Relaxed crystal structures

Mg4Hg3Ga (P4/mmm), relaxed in r2SCAN+rVV10:
{"group": "P4/mmm", "cell": {"a": 3.421, "c": 13.545}, "sites": [["Mg", "2g", 0, 0, 0.127], ["Mg", "2g", 0, 0, 0.3795], ["Hg", "1c", 0.5, 0.5, 0], ["Hg", "2h", 0.5, 0.5, 0.2546], ["Ga", "1d", 0.5, 0.5, 0.5]]}

Sr4GaSn3 (Pmm2), relaxed in r2SCAN+rVV10:
{"group": "Pmm2", "cell": {"a": 4.509, "b": 4.965, "c": 11.964}, "sites": [["Sr", "1a", 0, 0, 0], ["Sr", "1b", 0, 0.5, 0.4898], ["Sr", "1c", 0.5, 0, 0.718], ["Sr", "1d", 0.5, 0.5, 0.2227], ["Ga", "1a", 0, 0, 0.2828], ["Sn", "1b", 0, 0.5, 0.78], ["Sn", "1c", 0.5, 0, 0.4266], ["Sn", "1d", 0.5, 0.5, 0.9352]]}

Rh4GaGe3 (R3), relaxed in r2SCAN+rVV10:
{"group": "R3", "cell": {"a": 6.808, "c": 8.435}, "sites": [["Rh", "3a", 0, 0, 0], ["Rh", "9b", 0.0119, 0.754, 0.4803], ["Ga", "3a", 0, 0, 0.7011], ["Ge", "9b", 0.102, 0.3875, 0.915]]}

Li3Mg4Ga (R-3m), relaxed in r2SCAN+rVV10:
{"group": "R-3m", "cell": {"a": 4.71, "c": 23.533}, "sites": [["Li", "3a", 0, 0, 0], ["Li", "6c", 0, 0, 0.249], ["Mg", "6c", 0, 0, 0.1247], ["Mg", "6c", 0, 0, 0.3752], ["Ga", "3b", 0, 0, 0.5]]}

LiMg (Pm-3m), relaxed in r2SCAN+rVV10:
{"group": "Pm-3m", "cell": {"a": 3.426}, "sites": [["Li", "1a", 0, 0, 0], ["Mg", "1b", 0.5, 0.5, 0.5]]}

In3GaTe4 (I-42m), relaxed in r2SCAN+rVV10:
{"group": "I-42m", "cell": {"a": 8.437, "c": 6.965}, "sites": [["In", "2a", 0, 0, 0], ["In", "4c", 0, 0.5, 0], ["Ga", "2b", 0, 0, 0.5], ["Te", "8i", 0.1767, 0.1767, 0.2673]]}

Ni4GaGe3 (Pmc21), relaxed in r2SCAN+rVV10:
{"group": "Pmc2_1", "cell": {"a": 3.777, "b": 11.332, "c": 4.893}, "sites": [["Ni", "2a", 0, 0.0036, 0], ["Ni", "2a", 0, 0.2033, 0.2374], ["Ni", "2b", 0.5, 0.3001, 0.5113], ["Ni", "2b", 0.5, 0.4952, 0.758], ["Ga", "2a", 0, 0.1866, 0.736], ["Ge", "2a", 0, 0.4277, 0.4913], ["Ge", "2b", 0.5, 0.0715, 0.2669], ["Ge", "2b", 0.5, 0.311, 0.0168]]}

Sr4GaSi3 (Pmm2), relaxed in r2SCAN+rVV10:
{"group": "Pmm2", "cell": {"a": 4.138, "b": 4.764, "c": 11.458}, "sites": [["Sr", "1a", 0, 0, 0], ["Sr", "1b", 0, 0.5, 0.4936], ["Sr", "1c", 0.5, 0, 0.2737], ["Sr", "1d", 0.5, 0.5, 0.7758], ["Ga", "1a", 0, 0, 0.6983], ["Si", "1b", 0, 0.5, 0.1982], ["Si", "1c", 0.5, 0, 0.5687], ["Si", "1d", 0.5, 0.5, 0.0746]]}

Ca4GaSi3 (Pmm2), relaxed in r2SCAN+rVV10:
{"group": "Pmm2", "cell": {"a": 3.997, "b": 4.487, "c": 10.767}, "sites": [["Ca", "1a", 0, 0, 0], ["Ca", "1b", 0, 0.5, 0.4957], ["Ca", "1c", 0.5, 0, 0.275], ["Ca", "1d", 0.5, 0.5, 0.7756], ["Ga", "1a", 0, 0, 0.7049], ["Si", "1b", 0, 0.5, 0.2034], ["Si", "1c", 0.5, 0, 0.5651], ["Si", "1d", 0.5, 0.5, 0.0706]]}

Ca4GaSn3 (Pmm2), relaxed in r2SCAN+rVV10:
{"group": "Pmm2", "cell": {"a": 4.351, "b": 4.694, "c": 11.349}, "sites": [["Ca", "1a", 0, 0, 0], ["Ca", "1b", 0, 0.5, 0.4869], ["Ca", "1c", 0.5, 0, 0.718], ["Ca", "1d", 0.5, 0.5, 0.2237], ["Ga", "1a", 0, 0, 0.2769], ["Sn", "1b", 0, 0.5, 0.7733], ["Sn", "1c", 0.5, 0, 0.4304], ["Sn", "1d", 0.5, 0.5, 0.9403]]}

Ba4GaSn3 (Pmm2), relaxed in r2SCAN+rVV10:
{"group": "Pmm2", "cell": {"a": 4.632, "b": 5.251, "c": 12.586}, "sites": [["Ba", "1a", 0, 0, 0], ["Ba", "1b", 0, 0.5, 0.4953], ["Ba", "1c", 0.5, 0, 0.7217], ["Ba", "1d", 0.5, 0.5, 0.2251], ["Ga", "1a", 0, 0, 0.2901], ["Sn", "1b", 0, 0.5, 0.7884], ["Sn", "1c", 0.5, 0, 0.4252], ["Sn", "1d", 0.5, 0.5, 0.9323]]}

Mg7Ga (P4/mmm), relaxed in r2SCAN+rVV10:
{"group": "P4/mmm", "cell": {"a": 3.518, "c": 13.842}, "sites": [["Mg", "2g", 0, 0, 0.1313], ["Mg", "2g", 0, 0, 0.3899], ["Mg", "1c", 0.5, 0.5, 0], ["Mg", "2h", 0.5, 0.5, 0.2596], ["Ga", "1d", 0.5, 0.5, 0.5]]}
